Relaxed point defects in MgZn5O6 (C2/m)

Each is one defect in a periodic cell, named by the atoms that it adds and removes. Nearby atoms may have rearranged, and its site needn't be the most stable one. Unless it was free, the lattice is the bulk crystal's, which may come from another functional.

Mg in place of one O atom (Mg9O47Zn40, charge +3, atomic moments summing to 0.6 μB), relaxed in r2SCAN:
96
Lattice="-3.4805 0 9.8328 10.4327 0 -0.0033 3.4761 9.031 4.9147" pbc="T T T"
O 8.85 0.054 1.221
O 5.863 1.518 1.172
O 0.935 1.536 1.264
Zn 7.618 1.445 1.72
Zn 4.335 1.533 2.498
Mg 9.845 1.487 2.518
Zn 1.827 3.037 2.459
Zn 4.305 4.567 2.49
Zn 6.816 3.44 2.636
O 0.059 0.058 3.729
O 2.64 1.525 3.736
O 7.969 1.512 3.663
O 2.573 4.516 3.733
O 5.269 6.001 3.705
O 10.474 5.958 3.72
O 5.17 0.046 3.787
O 5.246 3.055 3.76
O 7.895 4.558 3.791
Mg -1.683 0.008 4.929
Zn 6.127 1.527 4.93
Zn 3.519 6.063 4.932
Zn 6.112 7.547 4.929
Zn 11.354 7.576 4.95
Mg 8.682 9.028 4.913
Mg 3.49 0.003 4.965
Zn 0.938 1.488 4.977
Zn 3.496 3.033 4.953
Zn 8.711 3.036 4.955
Mg 0.95 4.616 5
Mg 6.095 4.582 4.994
Zn 8.734 6.042 4.951
O 7.015 0.011 6.089
O -0.85 1.532 6.094
O 6.978 3.041 6.122
O 1.725 3.056 6.115
O 4.366 4.549 6.142
O 9.636 4.502 6.109
O 9.577 7.537 6.133
O 4.367 7.564 6.147
O 1.784 0 6.153
O 4.354 1.5 6.222
O 6.964 5.997 6.183
O 1.755 6.064 6.172
O 6.985 9.015 6.154
Zn 2.564 1.533 7.327
Zn 5.279 3.087 7.296
Zn 0.021 0.021 7.395
Zn 7.895 1.533 7.363
Zn 0.02 3.003 7.39
Zn 7.856 4.521 7.409
Zn 2.642 4.561 7.404
Zn 10.47 5.932 7.394
Zn 5.224 6.057 7.409
Zn 2.666 7.525 7.399
Zn 7.749 7.471 7.381
Zn 5.294 9.026 7.386
Zn 10.182 8.578 7.654
O -1.712 0.022 8.62
O 0.896 1.497 8.587
O 6.241 1.506 8.588
O 3.504 3.082 8.62
O 8.746 3.058 8.615
O 0.893 4.524 8.638
O 6.09 4.507 8.643
O 3.53 6.029 8.637
O 8.763 6.046 8.623
O 6.123 7.549 8.655
O 11.421 7.516 8.664
Zn 4.439 1.498 9.234
Mg -3.397 0.016 9.825
Zn -0.826 1.526 9.847
Zn 7.005 3.034 9.837
Zn 1.737 3.05 9.831
Zn 4.379 7.537 9.845
Mg -0.839 4.525 9.851
Mg 4.385 4.532 9.854
Zn 1.778 6.03 9.865
Zn 6.972 6.02 9.852
Zn 9.563 7.462 9.951
O 2.66 4.571 11.037
O 0.006 3.07 11.081
O 7.855 4.518 11.077
O 0.012 6.012 11.091
O 5.224 6.003 11.085
O 7.819 7.534 11.081
O 2.632 7.587 11.068
O 5.283 3.024 11.165
Zn 8.792 8.981 12.199
Zn 6.117 4.577 12.299
Zn 8.699 6.042 12.338
Zn 3.504 6.165 12.295
Zn 0.918 7.535 12.314
Zn 6.107 7.509 12.313
O 9.604 7.572 13.532
O 4.387 7.543 13.557
O 6.932 8.975 13.558

Zn in place of one O atom (Mg8O47Zn41, charge +2), loosely relaxed in r2SCAN:
96
Lattice="-3.4805 0 9.8328 10.4327 0 -0.0033 3.4761 9.031 4.9147" pbc="T T T"
O 6.114 1.504 1.209
O 0.855 1.45 1.289
Zn 2.094 0.001 2.247
Zn 9.412 1.709 2.345
Zn 4.418 1.553 2.448
Zn 6.958 0.004 2.457
Zn 1.73 2.985 2.451
Zn 6.915 3.038 2.454
Zn 0.175 0 3.451
O 5.184 0 3.686
O 2.59 1.465 3.674
O 7.842 1.475 3.712
O 5.226 3.034 3.696
O 10.424 3.003 3.699
O 2.586 4.491 3.687
O 7.797 4.503 3.7
O 5.228 6.007 3.699
O 10.45 5.988 3.685
Mg 3.463 0.002 4.906
Zn 6.043 1.514 4.921
Zn 3.499 3.034 4.902
Zn 8.669 3.007 4.928
Mg 6.086 4.518 4.929
Mg 11.295 4.519 4.896
Zn 3.494 5.99 4.89
Zn 8.705 6.009 4.912
Zn 6.124 7.5 4.858
Zn 11.289 7.519 4.889
Mg 8.523 -0.001 5.042
Mg 3.483 9.027 4.952
Zn 0.912 1.63 5.061
O 7.094 9.03 6.043
O 1.74 0 6.107
O -0.901 1.469 6.134
O 4.303 1.501 6.129
O 6.924 3.017 6.148
O 1.738 3.058 6.14
O 4.366 4.539 6.131
O 9.575 4.497 6.126
O 1.708 5.952 6.1
O 6.956 6.028 6.127
O 9.592 7.53 6.128
O 6.9 0.002 6.175
O 4.337 7.574 6.206
O 12.208 9.029 6.17
Zn 2.458 7.318 7.266
Zn -0.003 0 7.378
Zn 5.202 0.002 7.385
Zn 2.628 1.525 7.387
Zn 7.799 1.52 7.411
Zn -0.012 3.018 7.391
Zn 5.215 3.007 7.375
Zn 2.614 4.483 7.381
Zn 7.809 4.511 7.361
Zn 5.219 6.043 7.382
Zn 10.398 5.993 7.369
Zn 7.891 7.478 7.368
O 3.473 -0.001 8.613
O 0.906 1.496 8.574
O 3.493 3.042 8.604
O 8.703 3.02 8.616
O 0.839 4.527 8.615
O 6.065 4.537 8.61
O 3.47 6.028 8.62
O 8.704 5.999 8.613
O 6.069 7.569 8.592
O 11.319 7.558 8.625
O 6.093 1.495 8.654
Mg 1.78 -0.001 9.804
Zn -0.836 1.525 9.777
Zn 4.331 1.509 9.81
Zn 1.738 3.02 9.815
Zn 6.962 3.036 9.806
Mg -0.872 4.51 9.845
Mg 4.337 4.51 9.816
Zn 1.715 6.023 9.846
Zn 6.976 5.998 9.828
Zn 9.523 7.52 9.837
Zn 4.392 7.401 9.979
O -0.004 3 11.041
O 5.178 3.077 11.017
O 2.614 4.531 11.042
O 7.838 4.492 11.041
O 7.78 7.534 11.044
O -0.033 6.012 11.062
O 5.212 5.97 11.058
O 2.575 7.56 11.05
Zn 0.85 4.517 12.275
Zn 6.091 4.545 12.296
Zn 3.464 6.008 12.31
Zn 8.689 6.022 12.285
Zn 0.839 7.506 12.324
Zn 6.102 7.505 12.301
O 4.385 7.53 13.491
O 9.569 7.532 13.565
O 1.722 9.027 13.564

Zn in place of one O atom (Mg8O47Zn41, charge +4), relaxed in r2SCAN:
96
Lattice="-3.4805 0 9.8328 10.4327 0 -0.0033 3.4761 9.031 4.9147" pbc="T T T"
O 3.538 0.016 1.242
O 8.81 0.012 1.218
O 6.004 1.459 1.223
O 0.915 1.561 1.307
Zn 7.793 1.575 1.781
Zn 1.897 3.031 2.402
Zn 4.366 1.529 2.486
Zn 9.957 1.39 2.619
Zn 6.748 3.475 2.622
O 2.574 1.533 3.726
O 8.202 1.6 3.695
O 2.537 4.481 3.708
O 10.455 5.895 3.691
O 5.246 5.983 3.699
O 5.203 0.068 3.782
O 5.233 3.024 3.766
O 7.877 4.546 3.768
Zn 3.469 3.039 4.947
Zn 8.712 6.023 4.932
Zn 3.523 6.072 4.936
Zn 6.113 7.544 4.931
Zn 11.343 7.557 4.939
Mg 8.701 9.012 4.914
Mg -1.687 0.012 4.952
Zn 6.054 1.53 4.987
Zn 8.639 3.049 5.024
Mg 0.96 4.647 5.017
Mg 6.067 4.579 4.999
Zn 0.966 1.412 5.052
O 7.012 0.057 6.101
O -0.813 1.528 6.117
O 1.694 3.046 6.076
O 6.939 3.038 6.142
O 4.337 4.547 6.138
O 9.627 4.474 6.072
O 9.555 7.487 6.122
O 4.326 1.497 6.22
O 6.949 5.998 6.165
O 1.751 6.07 6.159
O 4.376 7.582 6.156
Zn 2.569 1.535 7.329
Zn 5.257 3.087 7.334
Zn 0.017 0.011 7.411
Zn 7.881 1.524 7.387
Zn 0.018 3.006 7.389
Zn 7.838 4.529 7.416
Zn 2.628 4.556 7.398
Zn 10.452 5.957 7.391
Zn 5.218 6.059 7.403
Zn 2.644 7.509 7.4
Zn 7.768 7.451 7.374
Zn 5.341 8.986 7.388
Zn 10.185 8.662 7.536
O -1.717 0.032 8.65
O 0.939 1.497 8.607
O 6.201 1.503 8.614
O 8.738 3.039 8.622
O 3.5 3.066 8.611
O 0.885 4.532 8.603
O 6.085 4.534 8.627
O 3.506 6.032 8.621
O 8.752 6.026 8.611
O 6.151 7.548 8.647
O 11.368 7.576 8.644
O 3.575 9.005 8.719
Zn 4.39 1.461 9.276
Mg -3.419 0.015 9.839
Zn -0.796 1.514 9.82
Zn 1.766 3.033 9.827
Zn 6.987 3.039 9.839
Mg -0.835 4.526 9.828
Mg 4.366 4.552 9.826
Zn 1.754 6.049 9.84
Zn 6.987 6.02 9.838
Zn 4.387 7.5 9.864
Zn 9.579 7.498 9.915
Mg 6.977 9.021 9.873
O 2.633 4.577 11.004
O 0.058 3.051 11.054
O 5.291 3.157 11.098
O 7.864 4.49 11.092
O 0 6.018 11.062
O 5.205 6.042 11.061
O 7.836 7.526 11.068
O 2.598 7.583 11.085
O 5.283 9.006 11.095
Zn 6.063 4.626 12.239
Zn 8.775 8.977 12.217
Zn 0.806 4.598 12.304
Zn 8.692 6.037 12.314
Zn 3.481 6.175 12.298
Zn 0.897 7.54 12.313
Zn 6.108 7.506 12.308
O 9.608 7.552 13.528
O 4.368 7.543 13.557
O 6.938 8.927 13.554

Zn in place of one O atom (Mg8O47Zn41, charge -2), loosely relaxed in r2SCAN:
96
Lattice="-3.4805 0 9.8328 10.4327 0 -0.0033 3.4761 9.031 4.9147" pbc="T T T"
O 3.599 0 1.131
O 8.638 0 1.103
O 0.978 1.494 1.138
O 6.078 1.498 1.22
Zn 1.998 0.004 2.287
Zn 4.424 1.533 2.443
Zn 7.02 0.001 2.465
Zn 9.521 1.68 2.465
Zn 1.711 2.97 2.473
Zn 6.937 3.011 2.476
Zn 0.068 0.002 3.609
O 2.75 1.503 3.608
O 5.204 -0.001 3.703
O 5.23 3.071 3.694
O 10.424 3.309 3.675
O 2.586 4.531 3.713
O 7.783 4.535 3.706
O 5.231 5.968 3.693
O 10.458 6.092 3.698
O 7.707 1.51 3.779
Mg 3.439 0 4.891
Zn 6.021 1.517 4.932
Zn 0.859 1.634 4.941
Zn 3.488 3.023 4.887
Zn 8.709 3.013 4.897
Mg 6.088 4.518 4.927
Mg 11.304 4.595 4.914
Zn 3.506 6.012 4.914
Zn 8.696 6.018 4.92
Zn 6.127 7.512 4.852
Zn 11.305 7.546 4.909
Mg 8.493 0.001 5.049
Mg 3.487 9.029 4.964
O 4.32 1.502 6.119
O 1.701 3.052 6.115
O 6.926 3.051 6.147
O 4.372 4.506 6.113
O 9.592 4.535 6.13
O 6.955 5.982 6.125
O 4.459 7.534 6.05
O 9.555 7.535 6.139
O 1.831 0 6.23
O -1.001 1.504 6.218
O 1.729 5.994 6.152
Zn 2.613 1.495 7.374
Zn 7.786 1.528 7.423
Zn -0.037 3.008 7.381
Zn 5.216 3.004 7.372
Zn 2.605 4.427 7.364
Zn 7.811 4.515 7.36
Zn 10.414 6.021 7.395
Zn 5.192 6.06 7.392
Zn 2.567 7.359 7.371
Zn 7.896 7.498 7.358
O 6.229 7.529 8.52
O 0.882 1.497 8.597
O 6.116 1.496 8.625
O 3.5 2.937 8.613
O 8.705 3.06 8.609
O 0.826 4.495 8.619
O 6.064 4.497 8.627
O 3.47 5.725 8.592
O 8.71 5.958 8.606
O 11.188 7.523 8.692
Zn -0.834 1.514 9.772
Zn 4.348 1.485 9.825
Zn 1.732 3.011 9.822
Zn 6.985 3.016 9.825
Mg 4.348 4.435 9.83
Mg -0.868 4.509 9.843
Zn 1.758 6.018 9.816
Zn 6.973 6.006 9.795
Zn 9.501 7.512 9.843
Zn 4.347 7.402 9.857
O -0.001 3.046 11.042
O 2.635 4.494 11.044
O 7.847 4.525 11.027
O 5.183 5.977 11.025
O 7.799 7.525 11.03
O 5.207 3.034 11.064
O -0.029 5.977 11.062
O 2.478 7.524 11.13
O 10.348 9.029 11.111
Zn 3.487 9.028 12.228
Zn 0.854 4.512 12.277
Zn 6.075 4.604 12.281
Zn 3.449 6.02 12.294
Zn 8.692 6.025 12.286
Zn 0.829 7.499 12.34
Zn 6.093 7.533 12.288
Zn 8.663 9.028 12.311
O 4.363 7.528 13.513
O 9.591 7.53 13.539
O 1.724 9.027 13.527
O 6.936 9.03 13.525
Mg 5.247 9.03 14.723

Zn in place of one O atom (Mg8O47Zn41, charge -4), relaxed in r2SCAN:
96
Lattice="-3.4805 0 9.8328 10.4327 0 -0.0033 3.4761 9.031 4.9147" pbc="T T T"
Mg 0.011 0 0.064
O 0.871 1.681 0.96
O 3.578 0.001 1.144
O 6.053 1.487 1.221
Zn 1.995 0.001 2.31
Zn 9.55 1.638 2.436
Zn 7.044 0.003 2.471
Zn 4.424 1.54 2.46
Zn 1.672 2.825 2.504
Zn 6.943 3.019 2.473
Zn 0.164 0 3.531
O 2.876 1.658 3.744
O 5.278 3.102 3.675
O 10.419 3.318 3.655
O 2.554 4.568 3.711
O 7.804 4.551 3.712
O 5.247 5.924 3.65
O 10.437 6.11 3.701
O 7.681 1.537 3.757
Zn 3.47 5.953 4.847
Mg 3.447 0 4.889
Zn 6.037 1.511 4.932
Zn 0.875 1.575 4.949
Zn 8.724 2.988 4.887
Zn 3.528 3.062 4.922
Mg 6.091 4.526 4.926
Mg 11.287 4.585 4.904
Zn 8.671 6.025 4.922
Zn 6.086 7.512 4.854
Zn 11.293 7.54 4.896
Mg 8.614 -0.001 4.976
O 4.347 7.348 5.868
O 12.091 9.029 5.978
O 6.945 0 6.143
O 1.669 3.049 6.132
O 6.94 3.069 6.13
O 4.363 4.45 6.118
O 9.585 4.547 6.095
O 6.925 5.985 6.135
O 9.527 7.543 6.137
O 4.364 1.476 6.152
O 1.686 5.992 6.158
O 1.861 0.001 6.265
O -1.005 1.535 6.269
Zn 7.803 4.533 7.348
Zn 5.203 0 7.381
Zn 2.616 1.5 7.389
Zn 7.777 1.526 7.413
Zn -0.042 3.018 7.375
Zn 5.22 3.012 7.36
Zn 2.591 4.435 7.354
Zn 10.419 6.013 7.387
Zn 5.146 6.208 7.415
Zn 2.592 7.385 7.352
Zn 7.894 7.495 7.376
O -1.766 0.001 8.623
O 3.424 -0.001 8.63
O 0.859 1.488 8.622
O 6.086 1.476 8.565
O 3.481 2.921 8.619
O 8.721 3.107 8.567
O 0.848 4.479 8.629
O 6.031 4.46 8.627
O 3.466 5.709 8.575
O 8.753 5.93 8.589
O 8.68 9.03 8.616
O 6.349 7.372 8.662
O 11.158 7.494 8.669
Mg 1.747 -0.001 9.82
Zn -0.87 1.525 9.775
Zn 4.336 1.488 9.815
Zn 1.715 3.006 9.835
Zn 6.946 3.075 9.764
Mg 4.333 4.441 9.824
Mg -0.863 4.506 9.843
Zn 1.77 6.043 9.806
Zn 7.006 5.966 9.836
Zn 9.516 7.521 9.846
Zn 4.353 7.459 9.863
O 2.629 4.485 11.012
O 7.841 4.581 11.031
O -0.016 5.962 11.047
O 5.146 5.984 11.045
O -0.028 3.047 11.053
O 5.164 3.034 11.076
O 7.841 7.555 11.066
O 2.47 7.495 11.185
Zn 3.472 9.029 12.224
Zn 0.851 4.499 12.264
Zn 6.07 4.597 12.267
Zn 3.44 6.014 12.29
Zn 8.696 6.018 12.275
Zn 0.821 7.506 12.332
Zn 6.093 7.532 12.303
O 4.336 7.542 13.535
O 9.563 7.553 13.48

Zn in place of one O atom (Mg8O47Zn41, charge +3, atomic moments summing to 0.7 μB), relaxed in r2SCAN:
96
Lattice="-3.4805 0 9.8328 10.4327 0 -0.0033 3.4761 9.031 4.9147" pbc="T T T"
O 3.661 -0.001 1.107
O 6.159 1.505 1.222
O 8.841 -0.001 1.416
O 0.865 1.406 1.363
Zn 2.326 0.001 2.434
Zn 6.863 3.093 2.444
Zn 6.971 0.005 2.481
Zn 4.472 1.579 2.451
Zn 9.278 1.925 2.482
Zn 1.738 2.984 2.451
Zn 4.307 4.524 2.462
Zn 0.072 0 2.64
O 5.187 0 3.695
O 2.634 1.485 3.726
O 5.22 3.047 3.713
O 10.428 2.991 3.712
O 2.573 4.489 3.678
O 7.794 4.497 3.684
O 5.227 6.034 3.711
O 10.44 5.981 3.681
O 7.815 1.471 3.764
Zn 0.894 1.537 4.95
Zn 6.045 1.518 4.947
Zn 3.482 3.031 4.916
Mg 6.081 4.535 4.931
Mg 11.276 4.48 4.885
Zn 3.477 5.987 4.893
Zn 8.695 6.009 4.887
Zn 6.136 7.521 4.877
Zn 11.301 7.49 4.885
Mg 3.505 0 4.962
Zn 8.645 3.024 4.969
O 1.734 -0.001 6.074
O -0.873 1.452 6.096
O 1.713 3.011 6.116
O 9.547 4.485 6.123
O 4.346 4.558 6.124
O 1.679 5.906 6.067
O 6.963 6.043 6.127
O 9.637 7.527 6.138
O 4.324 1.5 6.162
O 6.915 3.024 6.162
O 4.343 7.626 6.279
Zn 0.01 0 7.367
Zn 5.217 0.002 7.406
Zn 2.611 1.513 7.362
Zn 7.81 1.517 7.405
Zn -0.014 2.981 7.367
Zn 5.209 3.012 7.378
Zn 2.597 4.414 7.356
Zn 7.788 4.501 7.382
Zn 10.338 5.936 7.362
Zn 5.219 6.048 7.371
Zn 2.319 7.107 7.395
Zn 7.948 7.451 7.366
O 3.513 0 8.641
O 0.922 1.489 8.577
O 3.481 3.049 8.599
O 8.701 2.992 8.624
O 0.836 4.53 8.601
O 6.049 4.542 8.596
O 3.471 6.042 8.629
O 8.697 5.982 8.63
O 6.111 7.545 8.642
O 6.099 1.495 8.69
O 11.291 7.559 8.677
Zn -0.824 1.505 9.795
Zn 4.34 1.539 9.798
Zn 1.731 3.021 9.805
Zn 6.945 3.04 9.807
Mg -0.877 4.493 9.847
Mg 4.316 4.551 9.805
Zn 6.963 6.001 9.842
Zn 1.687 6.007 9.89
Zn 4.368 7.491 9.868
Zn 9.523 7.515 9.86
Mg 12.031 9.03 9.947
O 0.002 2.985 11.044
O 5.152 3.119 10.982
O 2.588 4.543 11.042
O 7.821 4.47 11.037
O 5.19 6.018 11.033
O 2.602 7.576 11.014
O -0.043 6.005 11.079
O 7.802 7.533 11.078
O 10.403 9.03 11.118
Zn 6.073 4.615 12.27
Zn 3.466 6.042 12.291
Zn 8.684 6.02 12.292
Zn 0.854 7.511 12.327
Zn 6.089 7.522 12.279
O 4.399 7.538 13.493
O 9.576 7.533 13.606
O 1.735 9.03 13.566
Mg 0.019 9.029 14.732
Mg 5.295 9.03 14.713

Zn in place of one O atom (Mg8O47Zn41, charge -1, atomic moments summing to 0.8 μB), loosely relaxed in r2SCAN:
96
Lattice="-3.4805 0 9.8328 10.4327 0 -0.0033 3.4761 9.031 4.9147" pbc="T T T"
Mg -0.001 0 0.032
O 3.598 0.001 1.135
O 0.953 1.493 1.158
O 6.073 1.506 1.218
Zn 2.017 0.007 2.283
Zn 4.412 1.541 2.448
Zn 9.453 1.628 2.371
Zn 1.716 2.97 2.474
Zn 6.928 3.018 2.47
Zn 0.06 0.006 3.59
O 2.73 1.499 3.633
O 5.202 0 3.701
O 5.231 3.067 3.696
O 10.43 3.173 3.68
O 2.584 4.519 3.71
O 7.794 4.525 3.699
O 5.228 5.976 3.694
O 10.454 6.039 3.693
O 7.733 1.503 3.758
Zn 6.035 1.516 4.928
Zn 3.497 3.026 4.896
Zn 8.703 3.004 4.895
Mg 6.09 4.519 4.924
Mg 11.299 4.54 4.903
Zn 3.499 6.01 4.901
Zn 8.69 6.007 4.923
Zn 6.113 7.509 4.865
Zn 11.285 7.534 4.883
Zn 0.927 1.565 5.034
Mg 8.487 0 5.056
O 12.077 9.03 5.976
O 4.335 1.509 6.125
O 1.72 3.048 6.133
O 6.936 3.046 6.138
O 4.366 4.517 6.113
O 9.591 4.52 6.122
O 1.714 5.983 6.13
O 6.953 5.987 6.124
O 4.428 7.543 6.076
O 9.55 7.526 6.134
O 6.879 -0.001 6.197
O -0.964 1.496 6.192
Zn 2.497 7.399 7.299
Zn 5.19 0 7.393
Zn 2.63 1.509 7.4
Zn 7.8 1.527 7.411
Zn -0.024 3.012 7.383
Zn 5.225 3.012 7.364
Zn 2.613 4.477 7.375
Zn 7.811 4.513 7.355
Zn 10.407 6.013 7.385
Zn 5.195 6.06 7.387
Zn 7.884 7.491 7.364
Zn 10.47 9.029 7.371
O 6.203 7.532 8.543
O -1.756 0 8.617
O 0.882 1.503 8.605
O 6.113 1.508 8.614
O 3.497 2.99 8.608
O 8.705 3.056 8.608
O 0.838 4.506 8.616
O 6.06 4.511 8.622
O 3.472 5.854 8.597
O 8.705 5.963 8.608
O 11.213 7.523 8.677
Mg 1.769 -0.001 9.81
Zn -0.841 1.522 9.782
Zn 4.326 1.496 9.802
Zn 1.726 3.023 9.826
Zn 6.979 3.022 9.816
Mg -0.865 4.513 9.842
Mg 4.341 4.486 9.822
Zn 1.752 6.023 9.831
Zn 6.972 6.005 9.807
Zn 9.514 7.515 9.84
Mg 6.939 9.029 9.825
Zn 4.4 7.452 9.936
O -0.004 3.045 11.041
O 5.191 3.047 11.044
O 2.633 4.508 11.042
O 7.843 4.515 11.03
O 5.195 5.978 11.048
O 7.812 7.519 11.039
O -0.022 5.983 11.058
O 2.511 7.534 11.111
O 5.337 9.028 11.19
Zn 0.853 4.514 12.277
Zn 6.089 4.55 12.293
Zn 3.453 6.018 12.301
Zn 8.699 6.019 12.281
Zn 0.837 7.503 12.329
Zn 6.102 7.516 12.312
Zn 3.485 9.027 12.265
O 4.357 7.525 13.524
O 9.588 7.524 13.528
O 6.933 9.03 13.524

Zn in place of one O atom (Mg8O47Zn41, charge -3, atomic moments summing to 0.7 μB), loosely relaxed in r2SCAN:
96
Lattice="-3.4805 0 9.8328 10.4327 0 -0.0033 3.4761 9.031 4.9147" pbc="T T T"
O 0.938 1.598 1.034
O 3.557 0 1.157
O 6.054 1.491 1.218
Zn 4.424 1.539 2.449
Zn 9.54 1.664 2.429
Zn 7.04 0.006 2.466
Zn 1.705 2.931 2.479
Zn 6.942 3.014 2.472
O 5.206 0.001 3.701
O 2.827 1.589 3.667
O 5.256 3.088 3.683
O 10.426 3.309 3.658
O 7.797 4.546 3.703
O 2.575 4.556 3.714
O 5.235 5.943 3.668
O 10.446 6.098 3.699
O 7.685 1.535 3.763
Mg 3.447 0 4.893
Zn 6.032 1.513 4.931
Zn 3.51 3.034 4.896
Zn 8.721 2.999 4.889
Mg 6.093 4.519 4.919
Mg 11.296 4.584 4.907
Zn 3.494 5.994 4.881
Zn 8.679 6.022 4.919
Zn 6.106 7.508 4.852
Zn 11.291 7.546 4.897
Mg 8.534 0 5.025
Zn 0.885 1.6 4.954
Mg 3.481 9.03 4.964
O 4.414 7.432 5.948
O 12.084 9.03 5.973
O 4.345 1.491 6.137
O 1.694 3.051 6.125
O 6.934 3.06 6.134
O 4.367 4.471 6.106
O 9.589 4.545 6.108
O 1.705 5.996 6.145
O 6.942 5.976 6.126
O 9.53 7.544 6.134
O 6.897 0 6.175
O -1.001 1.533 6.252
Zn 5.446 9.03 7.237
Zn 2.614 1.494 7.386
Zn 7.78 1.527 7.414
Zn -0.04 3.015 7.375
Zn 5.221 3.006 7.363
Zn 2.598 4.436 7.355
Zn 7.808 4.523 7.352
Zn 10.415 6.02 7.387
Zn 5.177 6.096 7.392
Zn 2.58 7.37 7.351
Zn 7.898 7.496 7.367
Zn 3.56 9.025 8.505
O -1.76 -0.001 8.611
O 3.435 -0.001 8.618
O 0.866 1.491 8.615
O 6.096 1.489 8.588
O 3.49 2.932 8.615
O 8.709 3.089 8.584
O 0.836 4.486 8.618
O 6.048 4.475 8.629
O 3.469 5.721 8.576
O 8.729 5.944 8.598
O 6.299 7.441 8.581
O 11.16 7.497 8.677
Mg 1.749 0 9.818
Zn -0.853 1.522 9.769
Zn 4.335 1.484 9.815
Zn 1.72 3.013 9.826
Zn 6.97 3.038 9.802
Mg 4.338 4.447 9.824
Mg -0.866 4.513 9.838
Zn 1.762 6.03 9.805
Zn 6.982 5.996 9.809
Zn 9.509 7.519 9.845
Zn 4.352 7.428 9.861
O -0.014 3.056 11.041
O 2.633 4.487 11.024
O 7.842 4.558 11.023
O 5.168 5.98 11.038
O 7.82 7.539 11.05
O 5.181 3.038 11.058
O -0.023 5.971 11.051
O 2.476 7.496 11.163
O 5.332 9.029 11.18
Zn 3.477 9.027 12.221
Zn 0.855 4.508 12.267
Zn 6.073 4.595 12.273
Zn 3.442 6.017 12.291
Zn 8.694 6.022 12.276
Zn 0.826 7.503 12.331
Zn 6.093 7.534 12.3
Zn 8.666 9.03 12.303
O 4.344 7.538 13.532
O 9.572 7.54 13.5
